Relaxed structures: P2/c InNbO4(010) on I-42d CuInSe2(101)

3 cells of InNbO4(010) on 2 of CuInSe2(101), with [101] along [11-1]; the film is strained by +2.9% and −2.5% in the plane and +0.4% along its normal. The learned potential PET-MAD placed the film on the substrate, for up to three pairs of terminations. DFT then relaxed up to 6 Å on each side of the interface, with the rest of the substrate held and the rest of the film rigid, and the same atoms of each slab alone.

The interface (20 Cu, 44 In, 24 Nb, 96 O and 40 Se atoms), relaxed in r2SCAN+rVV10:
224
Lattice="-2.893 6.4874 0 -8.6791 -6.4874 0 0 0 64" pbc="T T F"
Se -7.294 -0.687 7.752
Se -1.508 -0.687 7.752
Se -9.864 -3.128 8.921
Se -6.971 3.359 8.921
In -8.242 1.174 9.128
In -2.456 1.174 9.128
In -5.763 -1.331 9.695
In -2.87 5.156 9.695
Se -10.252 0.78 10.656
Se -4.465 0.78 10.656
Cu -8.823 -3.772 10.977
Cu -5.93 2.715 10.977
Se -7.387 -1.92 11.69
Se -4.494 4.567 11.69
Cu -8.661 0.029 12.319
Cu -2.875 0.029 12.319
Se -7.245 1.921 12.847
Se -1.458 1.921 12.847
In -5.786 -2.544 13.641
In -2.893 3.944 13.641
Se -9.951 -0.599 14.289
Se -4.165 -0.599 14.289
In -8.679 -5.142 14.936
In -5.786 1.345 14.936
Se -7.233 -3.12 15.74
Se -4.34 3.367 15.74
Cu -8.679 -1.253 16.231
Cu -2.893 -1.253 16.231
Se -7.407 0.691 16.878
Se -1.621 0.691 16.878
Cu -5.786 -3.852 17.526
Cu -2.893 2.635 17.526
Se -10.126 -1.986 18.016
Se -4.34 -1.986 18.016
In -8.679 -6.451 18.82
In -5.786 0.037 18.82
Se -7.058 -4.506 19.468
Se -4.165 1.981 19.468
In -8.679 -2.562 20.115
In -5.786 3.925 20.115
Se -7.233 -0.54 20.919
Se -1.446 -0.54 20.919
Cu -8.679 1.327 21.41
Cu -2.893 1.327 21.41
Se -4.514 -3.216 22.057
Se -1.621 3.271 22.057
Cu -5.786 -1.272 22.704
Cu -2.893 5.216 22.704
Se -10.126 0.595 23.195
Se -4.34 0.595 23.195
In -8.679 -3.87 23.999
In -5.786 2.617 23.999
Se -7.058 -1.926 24.646
Se -4.165 4.561 24.646
In -8.679 0.018 25.294
In -2.893 0.018 25.294
Se -7.233 2.041 26.098
Se -1.446 2.041 26.098
Cu -5.786 -2.58 26.588
Cu -2.893 3.907 26.588
Se -10.3 -0.636 27.236
Se -4.514 -0.636 27.236
Cu -8.644 -5.166 27.837
Cu -5.771 1.318 27.873
Se -7.238 -3.297 28.367
Se -4.335 3.182 28.375
In -8.697 -1.3 29.184
In -2.894 -1.295 29.188
Se -7.138 0.679 29.765
Se -1.262 0.679 29.751
In -2.783 2.674 30.417
In -5.857 -3.877 30.521
Cu -5.47 0.13 31.25
Se -4.323 -1.927 31.301
Se -10.227 -1.674 31.306
Cu -8.45 -6.135 31.536
Se -4.192 1.729 32.321
Se -7.561 -4.186 32.398
Cu -5.945 3.241 32.66
Cu -8.918 -2.262 33.098
O -7.582 -1.713 34.432
O -0.799 0.466 34.444
O -3.56 -0.93 34.515
O -8.189 1.146 34.48
O -5.861 2.676 34.547
O -1.601 3.381 34.463
In -6.463 -3.591 34.798
In -4.591 0.911 34.849
In -2.658 5.178 34.945
Nb -7.918 -0.257 35.602
Nb -1.194 1.888 35.593
Nb -3.204 -2.311 35.665
O -7.974 -4.268 36.063
O -5.12 -2.682 36.088
O -9.85 -0.51 36.075
O -6.016 0.03 36.066
O -3.102 1.626 36.079
O -4.143 4.35 36.056
O -0.718 0.567 37.239
O -1.704 3.274 37.248
O -7.479 -1.576 37.295
O -3.638 -1.075 37.312
O -8.452 1.117 37.268
O -5.527 2.722 37.288
Nb -5.583 -1.336 37.704
Nb -10.353 0.857 37.683
Nb -3.626 2.99 37.69
In -8.947 -2.404 38.547
In -2.163 -0.235 38.554
In -6.994 1.921 38.552
O -7.719 -4.197 38.868
O -5.324 -2.775 38.884
O -10.149 -0.593 38.867
O -5.785 0.122 38.877
O -3.379 1.554 38.877
O -3.844 4.451 38.862
O -10.106 -3.118 40.274
O -7.747 -1.688 40.273
O -3.356 -0.955 40.274
O -0.996 0.474 40.273
O -8.178 1.207 40.274
O -5.818 2.636 40.273
In -6.518 -3.486 40.581
In -4.59 0.839 40.581
In -2.661 5.164 40.581
Nb -7.965 -0.242 41.46
Nb -1.214 1.921 41.46
Nb -6.036 4.083 41.46
O -7.963 -4.305 41.869
O -5.074 -2.669 41.87
O -9.895 -0.506 41.87
O -6.034 0.02 41.869
O -3.145 1.656 41.87
O -4.105 4.345 41.869
O -7.484 -1.587 43.071
O -3.623 -1.063 43.071
O -0.733 0.575 43.071
O -8.445 1.1 43.071
O -5.555 2.738 43.071
O -1.694 3.262 43.071
Nb -5.553 -1.323 43.48
Nb -10.374 0.839 43.48
Nb -3.624 3.001 43.48
In -8.929 -2.404 44.359
In -2.179 -0.242 44.359
In -7 1.921 44.359
O -7.695 -4.2 44.665
O -5.335 -2.77 44.667
O -10.157 -0.608 44.667
O -5.766 0.125 44.665
O -3.406 1.555 44.667
O -3.837 4.45 44.665
O -10.106 -3.118 46.08
O -7.747 -1.688 46.079
O -3.356 -0.955 46.08
O -0.996 0.474 46.079
O -8.178 1.207 46.08
O -5.818 2.636 46.079
In -6.518 -3.486 46.387
In -4.59 0.839 46.387
In -2.661 5.164 46.387
Nb -7.965 -0.242 47.266
Nb -1.214 1.921 47.266
Nb -6.036 4.083 47.266
O -7.963 -4.305 47.675
O -5.074 -2.669 47.676
O -9.895 -0.506 47.676
O -6.034 0.02 47.675
O -3.145 1.656 47.676
O -4.105 4.345 47.675
O -7.484 -1.587 48.877
O -3.623 -1.063 48.877
O -0.733 0.575 48.877
O -8.445 1.1 48.877
O -5.555 2.738 48.877
O -1.694 3.262 48.877
Nb -5.553 -1.323 49.286
Nb -10.374 0.839 49.286
Nb -3.624 3.001 49.286
In -8.929 -2.404 50.165
In -2.179 -0.242 50.165
In -7 1.921 50.165
O -7.695 -4.2 50.471
O -5.335 -2.77 50.473
O -10.157 -0.608 50.473
O -5.766 0.125 50.471
O -3.406 1.555 50.473
O -3.837 4.45 50.471
O -10.125 -3.116 51.859
O -7.729 -1.691 51.858
O -3.375 -0.954 51.859
O -0.978 0.471 51.858
O -8.197 1.208 51.859
O -5.8 2.634 51.858
In -6.518 -3.485 52.208
In -4.59 0.84 52.208
In -2.661 5.165 52.208
Nb -7.963 -0.242 53.02
Nb -1.213 1.92 53.02
Nb -6.034 4.083 53.02
O -7.989 -4.289 53.479
O -5.046 -2.684 53.48
O -9.868 -0.522 53.48
O -6.061 0.036 53.479
O -3.118 1.641 53.48
O -4.132 4.361 53.479
O -7.429 -1.627 54.642
O -3.678 -1.024 54.642
O -0.679 0.535 54.642
O -8.499 1.138 54.642
O -5.5 2.698 54.642
O -1.749 3.301 54.642
Nb -5.553 -1.328 55.183
Nb -10.374 0.834 55.183
Nb -3.624 2.997 55.183
In -8.926 -2.409 55.756
In -2.176 -0.247 55.756
In -6.998 1.915 55.756
O -7.936 -4.199 56.274
O -5.094 -2.781 56.273
O -9.916 -0.618 56.273
O -6.007 0.126 56.274
O -3.165 1.544 56.273
O -4.078 4.451 56.274

The strained slab of P2/c InNbO4(010) alone (24 In, 24 Nb and 96 O atoms), relaxed in r2SCAN+rVV10:
144
Lattice="-2.893 6.4874 0 -8.6791 -6.4874 0 0 0 35.84" pbc="T T F"
O -7.502 -1.699 7.019
O -3.587 -0.964 7.019
O -0.752 0.468 7.018
O -8.408 1.195 7.018
O -5.574 2.63 7.018
O -1.659 3.362 7.019
In -6.507 -3.496 7.523
In -4.58 0.833 7.522
In -2.652 5.159 7.523
Nb -7.955 -0.252 8.114
Nb -1.205 1.915 8.114
Nb -6.027 4.076 8.114
O -8.006 -4.261 8.656
O -5.012 -2.722 8.657
O -9.834 -0.56 8.657
O -6.077 0.063 8.656
O -3.084 1.603 8.657
O -4.149 4.388 8.656
O -7.45 -1.609 9.809
O -3.641 -1.047 9.809
O -0.699 0.552 9.808
O -8.463 1.116 9.808
O -5.521 2.715 9.809
O -1.712 3.278 9.809
Nb -5.545 -1.328 10.261
Nb -10.367 0.834 10.261
Nb -3.617 2.997 10.261
In -8.921 -2.409 11.087
In -2.17 -0.246 11.087
In -6.992 1.916 11.087
O -7.71 -4.207 11.431
O -5.31 -2.774 11.432
O -10.132 -0.611 11.432
O -5.781 0.118 11.431
O -3.381 1.551 11.432
O -3.853 4.443 11.431
O -10.099 -3.123 12.822
O -7.74 -1.693 12.821
O -3.349 -0.96 12.822
O -0.989 0.469 12.821
O -8.171 1.202 12.822
O -5.811 2.632 12.821
In -6.511 -3.49 13.129
In -4.583 0.834 13.129
In -2.654 5.159 13.129
Nb -7.957 -0.247 14.008
Nb -1.207 1.916 14.008
Nb -6.029 4.078 14.008
O -7.956 -4.31 14.417
O -5.067 -2.674 14.418
O -9.888 -0.511 14.418
O -6.027 0.015 14.417
O -3.138 1.651 14.418
O -4.098 4.34 14.417
O -7.477 -1.592 15.618
O -3.616 -1.067 15.618
O -0.726 0.57 15.618
O -8.438 1.095 15.618
O -5.548 2.733 15.618
O -1.687 3.257 15.618
Nb -5.546 -1.328 16.027
Nb -10.367 0.834 16.027
Nb -3.617 2.996 16.027
In -8.922 -2.409 16.906
In -2.172 -0.247 16.906
In -6.994 1.916 16.906
O -7.688 -4.205 17.212
O -5.328 -2.775 17.215
O -10.15 -0.613 17.215
O -5.759 0.12 17.212
O -3.399 1.55 17.215
O -3.83 4.445 17.212
O -10.099 -3.123 18.628
O -7.74 -1.693 18.627
O -3.349 -0.96 18.628
O -0.989 0.469 18.627
O -8.171 1.202 18.628
O -5.811 2.632 18.627
In -6.511 -3.49 18.935
In -4.583 0.834 18.935
In -2.654 5.159 18.935
Nb -7.957 -0.247 19.814
Nb -1.207 1.916 19.814
Nb -6.029 4.078 19.814
O -7.956 -4.31 20.223
O -5.067 -2.674 20.224
O -9.888 -0.511 20.224
O -6.027 0.015 20.223
O -3.138 1.651 20.224
O -4.098 4.34 20.223
O -7.477 -1.592 21.424
O -3.616 -1.067 21.424
O -0.726 0.57 21.424
O -8.438 1.095 21.424
O -5.548 2.733 21.424
O -1.687 3.257 21.424
Nb -5.546 -1.328 21.833
Nb -10.367 0.834 21.833
Nb -3.617 2.996 21.833
In -8.922 -2.409 22.712
In -2.172 -0.247 22.712
In -6.994 1.916 22.712
O -7.688 -4.205 23.018
O -5.328 -2.775 23.021
O -10.15 -0.613 23.021
O -5.759 0.12 23.018
O -3.399 1.55 23.021
O -3.83 4.445 23.018
O -10.118 -3.121 24.406
O -7.722 -1.696 24.405
O -3.368 -0.959 24.406
O -0.971 0.466 24.405
O -8.19 1.204 24.406
O -5.793 2.629 24.405
In -6.511 -3.49 24.755
In -4.582 0.835 24.755
In -2.654 5.16 24.755
Nb -7.956 -0.247 25.568
Nb -1.206 1.915 25.568
Nb -6.027 4.078 25.568
O -7.982 -4.294 26.027
O -5.039 -2.689 26.028
O -9.861 -0.527 26.028
O -6.054 0.031 26.027
O -3.111 1.636 26.028
O -4.125 4.356 26.027
O -7.422 -1.632 27.189
O -3.671 -1.029 27.189
O -0.672 0.53 27.189
O -8.492 1.133 27.189
O -5.493 2.693 27.189
O -1.742 3.296 27.189
Nb -5.545 -1.333 27.73
Nb -10.367 0.829 27.73
Nb -3.617 2.992 27.73
In -8.919 -2.414 28.304
In -2.169 -0.252 28.304
In -6.991 1.911 28.304
O -7.929 -4.204 28.821
O -5.087 -2.786 28.821
O -9.909 -0.623 28.821
O -6 0.121 28.821
O -3.158 1.539 28.821
O -4.071 4.446 28.821

The interface (20 Cu, 44 In, 24 Nb, 96 O and 40 Se atoms), relaxed in r2SCAN+rVV10:
224
Lattice="-2.893 6.4874 0 -8.6791 -6.4874 0 0 0 61.44" pbc="T T F"
Se -7.071 -4.429 6.569
Se -4.178 2.059 6.569
Cu -8.678 -5.808 7.343
Cu -5.785 0.68 7.343
Cu -8.384 -3.112 7.937
Cu -5.491 3.376 7.937
Se -7.375 -0.758 8.116
Se -1.589 -0.758 8.116
In -8.797 1.386 8.761
In -3.01 1.387 8.761
Se -10.034 -3.203 9.575
Se -7.141 3.284 9.575
In -5.808 -1.179 10.165
In -2.915 5.309 10.165
Se -10.117 0.802 10.967
Se -4.331 0.802 10.967
Cu -8.679 -3.834 11.459
Cu -5.786 2.654 11.459
Se -7.407 -1.889 12.106
Se -4.514 4.598 12.106
Cu -8.679 0.055 12.753
Cu -2.893 0.055 12.753
Se -7.233 1.921 13.244
Se -1.446 1.921 13.244
In -5.786 -2.544 14.048
In -2.893 3.944 14.048
Se -9.951 -0.599 14.696
Se -4.165 -0.599 14.696
In -8.679 -5.142 15.343
In -5.786 1.345 15.343
Se -7.233 -3.12 16.147
Se -4.34 3.367 16.147
Cu -8.679 -1.253 16.638
Cu -2.893 -1.253 16.638
Se -7.407 0.691 17.285
Se -1.621 0.691 17.285
Cu -5.786 -3.852 17.932
Cu -2.893 2.635 17.932
Se -10.126 -1.986 18.423
Se -4.34 -1.986 18.423
In -8.679 -6.451 19.227
In -5.786 0.037 19.227
Se -7.058 -4.506 19.874
Se -4.165 1.981 19.874
In -8.679 -2.562 20.522
In -5.786 3.925 20.522
Se -7.233 -0.54 21.326
Se -1.446 -0.54 21.326
Cu -8.679 1.327 21.816
Cu -2.893 1.327 21.816
Se -4.514 -3.216 22.464
Se -1.621 3.271 22.464
Cu -5.786 -1.272 23.111
Cu -2.893 5.216 23.111
Se -10.126 0.595 23.602
Se -4.34 0.595 23.602
In -8.679 -3.87 24.406
In -5.786 2.617 24.406
Se -7.058 -1.926 25.053
Se -4.165 4.561 25.053
In -8.679 0.018 25.701
In -2.893 0.018 25.701
Se -7.209 2.048 26.522
Se -1.455 1.999 26.524
Cu -5.819 -2.607 27.027
Cu -2.887 3.878 26.979
Se -10.248 -0.703 27.612
Se -4.585 -0.569 27.576
Cu -8.874 -5.385 28.376
Cu -5.783 1.405 28.383
Se -7.251 -3.66 28.723
Se -4.375 3.349 28.793
In -8.321 -1.402 29.322
In -2.95 -1.087 29.528
Se -6.78 0.391 30.322
Se -1.577 0.984 30.485
In -8.776 1.936 30.787
In -2.865 3.251 30.891
Se -4.666 -2.293 31.006
Se -10.093 -1.085 31.143
O -9.397 1.458 32.806
O -2.885 3.229 33.019
O -7.39 -2.338 33.091
O -5.502 2.017 33.063
O -0.661 -0.354 33.171
O -4.743 -0.788 33.288
In -3.759 -2.697 33.414
In -8.599 -0.585 33.367
In -1.752 1.412 33.507
Nb -7.058 -3.741 34.194
Nb -5.211 0.642 34.253
Nb -3.256 4.731 34.305
O -8.967 -4.136 34.604
O -7.162 0.275 34.614
O -5.186 -3.479 34.725
O -10 -1.433 34.666
O -5.17 4.483 34.702
O -3.227 0.82 34.78
O -9.527 1.268 35.794
O -7.578 -2.495 35.86
O -0.822 -0.395 35.881
O -5.698 1.832 35.944
O -2.738 3.413 35.883
O -4.679 -0.832 35.967
Nb -9.485 -2.775 36.279
Nb -2.803 -0.612 36.314
Nb -7.625 1.543 36.287
In -10.951 0.461 37.139
In -6.132 -1.697 37.173
In -4.201 2.622 37.184
O -9.261 -4.227 37.45
O -4.958 -3.514 37.493
O -9.738 -1.35 37.466
O -7.383 0.091 37.464
O -2.972 0.832 37.518
O -5.422 4.417 37.49
O -7.309 -2.416 38.884
O -4.95 -0.986 38.883
O -0.559 -0.253 38.884
O -9.771 1.176 38.883
O -5.381 1.909 38.884
O -3.021 3.339 38.883
In -8.543 -0.621 39.192
In -1.793 1.542 39.192
In -6.614 3.704 39.192
Nb -7.096 -3.864 40.07
Nb -5.168 0.46 40.07
Nb -3.239 4.785 40.07
O -9.027 -4.129 40.48
O -5.166 -3.603 40.479
O -9.987 -1.441 40.479
O -7.098 0.196 40.48
O -3.237 0.722 40.479
O -5.17 4.521 40.48
O -7.577 -2.523 41.681
O -4.687 -0.885 41.681
O -0.826 -0.36 41.681
O -9.508 1.277 41.681
O -5.648 1.802 41.681
O -2.758 3.44 41.681
Nb -9.506 -2.784 42.09
Nb -2.756 -0.621 42.09
Nb -7.577 1.541 42.09
In -6.132 -1.702 42.969
In -10.954 0.461 42.969
In -4.204 2.623 42.969
O -9.289 -4.23 43.277
O -4.898 -3.498 43.275
O -9.719 -1.335 43.275
O -7.36 0.095 43.277
O -2.969 0.827 43.275
O -5.431 4.419 43.277
O -7.309 -2.416 44.69
O -4.95 -0.986 44.689
O -0.559 -0.253 44.69
O -9.771 1.176 44.689
O -5.381 1.909 44.69
O -3.021 3.339 44.689
In -8.543 -0.621 44.998
In -1.793 1.542 44.998
In -6.614 3.704 44.998
Nb -7.096 -3.864 45.876
Nb -5.168 0.46 45.876
Nb -3.239 4.785 45.876
O -9.027 -4.129 46.286
O -5.166 -3.603 46.285
O -9.987 -1.441 46.285
O -7.098 0.196 46.286
O -3.237 0.722 46.285
O -5.17 4.521 46.286
O -7.577 -2.523 47.487
O -4.687 -0.885 47.487
O -0.826 -0.36 47.487
O -9.508 1.277 47.487
O -5.648 1.802 47.487
O -2.758 3.44 47.487
Nb -9.506 -2.784 47.896
Nb -2.756 -0.621 47.896
Nb -7.577 1.541 47.896
In -6.132 -1.702 48.775
In -10.954 0.461 48.775
In -4.204 2.623 48.775
O -9.289 -4.23 49.083
O -4.898 -3.498 49.081
O -9.719 -1.335 49.081
O -7.36 0.095 49.083
O -2.969 0.827 49.081
O -5.431 4.419 49.083
O -7.329 -2.414 50.469
O -4.932 -0.989 50.468
O -0.578 -0.252 50.469
O -9.753 1.174 50.468
O -5.4 1.911 50.469
O -3.003 3.336 50.468
In -8.543 -0.621 50.818
In -1.793 1.542 50.818
In -6.614 3.704 50.818
Nb -7.095 -3.865 51.63
Nb -5.166 0.46 51.63
Nb -3.237 4.785 51.63
O -9 -4.144 52.09
O -5.192 -3.587 52.09
O -10.014 -1.424 52.09
O -7.071 0.181 52.09
O -3.264 0.738 52.09
O -5.142 4.505 52.09
O -7.631 -2.485 53.252
O -4.632 -0.925 53.252
O -0.88 -0.322 53.252
O -9.454 1.238 53.252
O -5.702 1.84 53.252
O -2.703 3.4 53.252
Nb -9.506 -2.788 53.793
Nb -2.756 -0.626 53.793
Nb -7.577 1.537 53.793
In -6.129 -1.707 54.366
In -10.951 0.455 54.366
In -4.201 2.618 54.366
O -9.047 -4.241 54.884
O -5.139 -3.497 54.884
O -9.96 -1.335 54.884
O -7.119 0.084 54.884
O -3.21 0.828 54.884
O -5.19 4.409 54.884
